Relaxed structures from a DFT study of a free-standing (0001) film of 4 cation layers cut from wurtzite (P63mc) AlN; 2×2 cell, with 3 × (OH⁻ added on the positive face and H⁺ added on the negative face) per 33 Å² cell

They can include metastable forms, forms that only their symmetry keeps from distorting, and reference structures, such as a clean host or a free molecule. Many lattices were held, and may come from another functional. Learned potentials proposed many of the starting structures, and made any amorphous part.

A film (16 Al, 6 H, 16 N and 3 O atoms), relaxed in r2SCAN+rVV10:
41
Lattice="6.2034 0 0 3.1017 5.3723 0 0 0 25.3" pbc="T T F"
H 1.565 0.904 6.995
H 4.697 0.904 6.995
H 6.232 3.564 6.995
N 1.581 0.895 8.018
N 4.681 0.895 8.018
N 3.131 3.582 8.002
N 6.233 3.582 8.018
Al 6.233 1.791 8.619
Al 3.131 1.867 8.573
Al 4.617 4.439 8.574
Al 7.849 4.439 8.573
N 3.131 1.79 10.465
N 6.233 1.791 10.478
N 4.683 4.478 10.465
N 7.783 4.478 10.465
Al 1.602 0.884 11.082
Al 4.661 0.884 11.082
Al 3.131 3.582 11.103
Al 6.233 3.607 11.082
N 1.601 0.884 12.943
N 4.661 0.884 12.943
N 6.233 3.607 12.943
N 3.131 3.582 13.052
Al 6.233 1.792 13.454
Al 3.131 1.764 13.62
Al 4.705 4.491 13.62
Al 7.76 4.491 13.62
N 6.234 1.793 15.229
O 3.132 1.6 15.433
O 4.847 4.574 15.433
O 7.619 4.574 15.433
Al 1.402 1.001 16.221
Al 4.862 1.001 16.222
Al 6.234 3.377 16.222
Al 3.133 3.585 16.819
N 0.03 0.038 17.307
N 1.552 2.671 17.306
N 4.713 2.671 17.307
H 6.233 0.229 18.305
H 4.878 2.575 18.305
H 7.59 2.575 18.304

A film (16 Al, 6 H, 16 N and 3 O atoms), relaxed in r2SCAN+rVV10:
41
Lattice="6.2034 0 0 3.1017 5.3723 0 0 0 25.3" pbc="T T F"
H 1.539 0.907 6.991
H 4.655 0.894 6.999
H 6.205 3.572 6.982
N 1.547 0.896 8.014
N 4.647 0.892 8.022
N 6.199 3.583 8.004
N 3.097 3.58 8.063
Al 6.199 1.795 8.613
Al 3.097 1.851 8.594
Al 4.598 4.446 8.584
Al 7.8 4.441 8.593
N 3.098 1.765 10.484
N 6.199 1.798 10.467
N 4.675 4.489 10.47
N 7.724 4.477 10.484
Al 3.108 3.586 11.02
Al 1.539 0.89 11.111
Al 4.656 0.888 11.099
Al 6.189 3.583 11.139
N 3.121 3.595 12.892
N 1.52 0.908 12.982
N 4.681 0.886 12.966
N 6.186 3.578 13.048
Al 3.107 1.806 13.47
Al 7.787 4.456 13.506
Al 4.619 4.5 13.618
Al 6.194 1.785 13.732
N 3.153 1.825 15.268
O 7.927 4.475 15.299
O 4.455 4.591 15.412
N 6.129 1.711 15.661
Al 4.495 0.77 15.968
Al 3.104 3.439 16.194
Al 1.731 1.075 16.254
Al 6.277 3.429 16.7
O 1.687 2.759 17.249
N 6.313 5.369 17.209
N 4.52 3.212 17.633
H 3.296 0.077 18.221
H 4.277 2.379 18.168
H 4.45 3.963 18.318

A film (16 Al, 6 H, 16 N and 3 O atoms), relaxed in r2SCAN+rVV10:
41
Lattice="6.2034 0 0 3.1017 5.3723 0 0 0 25.3" pbc="T T F"
H 1.539 0.896 7.005
H 4.663 0.898 6.99
H 6.2 3.567 7.005
N 1.552 0.892 8.028
N 4.651 0.891 8.013
N 6.203 3.579 8.027
N 3.103 3.579 8.057
Al 6.198 1.785 8.624
Al 3.106 1.851 8.592
Al 4.597 4.442 8.599
Al 7.811 4.446 8.592
N 3.109 1.767 10.481
N 6.196 1.783 10.479
N 4.671 4.484 10.49
N 7.74 4.49 10.481
Al 3.096 3.575 11.043
Al 1.558 0.901 11.103
Al 4.645 0.887 11.149
Al 6.215 3.579 11.103
N 3.096 3.575 12.93
N 1.545 0.906 12.971
N 4.645 0.887 13.047
N 6.213 3.565 12.971
Al 4.65 4.472 13.434
Al 3.08 1.808 13.608
Al 7.761 4.445 13.608
Al 6.21 1.791 13.694
O 4.636 4.464 15.221
O 2.939 1.932 15.386
O 7.798 4.259 15.386
N 6.264 1.822 15.538
Al 3.219 3.645 16.241
Al 1.517 0.737 16.256
Al 6.053 3.626 16.256
Al 4.801 0.977 16.71
N 3.12 0.007 17.162
N 4.589 2.778 17.327
N 3.152 5.265 17.327
H 6.089 5.302 18.17
H 4.509 3.018 18.31
H 3.32 5.076 18.31

A film (16 Al, 6 H, 16 N and 3 O atoms), relaxed in r2SCAN+rVV10:
41
Lattice="6.2034 0 0 3.1017 5.3723 0 0 0 25.3" pbc="T T F"
H 1.558 0.903 7.009
H 4.628 0.91 6.984
H 3.098 3.567 7.001
N 1.542 0.899 8.032
N 4.645 0.9 8.006
N 3.094 3.585 8.024
N 6.195 3.588 8.035
Al 3.1 1.793 8.624
Al 6.188 1.865 8.582
Al 4.703 4.444 8.593
Al 7.687 4.453 8.581
N 3.102 1.789 10.483
N 6.181 1.784 10.471
N 4.629 4.481 10.485
N 7.758 4.498 10.469
Al 1.522 0.901 11.069
Al 4.662 0.887 11.139
Al 3.076 3.595 11.1
Al 6.209 3.587 11.071
N 1.524 0.913 12.921
N 3.065 3.572 12.968
N 6.222 3.597 12.964
N 4.659 0.898 13.05
Al 3.064 1.775 13.52
Al 4.64 4.489 13.474
Al 6.223 1.825 13.622
Al 7.751 4.473 13.726
O 2.923 1.792 15.312
N 4.592 4.511 15.273
O 6.391 1.913 15.416
N 7.816 4.402 15.659
Al 3.247 3.463 15.977
Al 1.537 0.754 16.198
Al 6.013 3.763 16.259
Al 4.563 0.748 16.701
N 4.532 2.687 17.218
O 2.954 0.073 17.254
N 6.323 0.528 17.633
H 4.45 2.767 18.23
H 3.463 5.069 18.171
H 6.392 1.281 18.316

A film (16 Al, 6 H, 16 N and 3 O atoms), relaxed in r2SCAN+rVV10:
41
Lattice="6.2034 0 0 3.1017 5.3723 0 0 0 25.4" pbc="T T F"
H 1.55 0.881 7.029
H 4.622 0.886 7.005
H 3.089 3.546 7.021
N 4.638 0.878 8.027
N 3.086 3.564 8.043
N 1.534 0.878 8.052
N 6.188 3.568 8.055
Al 3.093 1.771 8.643
Al 6.181 1.844 8.602
Al 4.695 4.422 8.612
Al 7.68 4.431 8.603
N 3.096 1.766 10.502
N 6.175 1.764 10.49
N 4.622 4.459 10.504
N 7.753 4.476 10.491
Al 1.515 0.879 11.087
Al 3.071 3.571 11.122
Al 6.202 3.567 11.092
Al 4.656 0.866 11.158
N 1.514 0.893 12.937
N 3.062 3.545 12.993
N 6.214 3.579 12.985
N 4.655 0.878 13.069
Al 3.056 1.745 13.54
Al 4.633 4.472 13.498
Al 6.218 1.807 13.64
Al 7.746 4.453 13.749
O 2.907 1.742 15.333
N 4.584 4.514 15.297
O 6.397 1.91 15.436
N 7.812 4.39 15.671
Al 3.256 3.422 15.964
Al 1.497 0.743 16.239
Al 5.991 3.712 16.273
Al 4.552 0.78 16.72
O 4.519 2.648 17.086
N 2.938 0.031 17.399
N 6.261 0.571 17.668
H 3.334 5.106 18.222
H 6.306 1.33 18.347
H 2.748 0.042 18.395
